Relaxed structures from a DFT study of Rh2O3 (Pbcn)

They can include metastable forms and reference structures, such as a clean host or a free molecule. Learned potentials proposed many of the starting structures, and made any amorphous part.

A crystal (Rh2O3), relaxed in rev-vdW-DF2:
{"group": "Pbcn", "cell": {"a": 7.287, "b": 5.207, "c": 5.396}, "sites": [["O", "4c", 0, 0.0499, 0.25], ["O", "8d", 0.1513, 0.3933, 0.8871], ["Rh", "8d", 0.1073, 0.2502, 0.5302]]}

A crystal (Rh2O3), relaxed in rev-vdW-DF2:
{"group": "Pbca", "cell": {"a": 5.181, "b": 5.46, "c": 14.784}, "sites": [["O", "8c", 0.1425, 0.1121, 0.2028], ["O", "8c", 0.1508, 0.6582, 0.5522], ["O", "8c", 0.2, 0.5324, 0.8756], ["Rh", "8c", 0.0008, 0.2494, 0.8213], ["Rh", "8c", 0.0008, 0.1813, 0.0754]]}

A crystal (Rh2O3), relaxed in rev-vdW-DF2:
{"group": "R-3c", "cell": {"a": 5.161, "c": 13.882}, "sites": [["O", "18e", 0, 0.2995, 0.25], ["Rh", "12c", 0, 0, 0.1503]]}
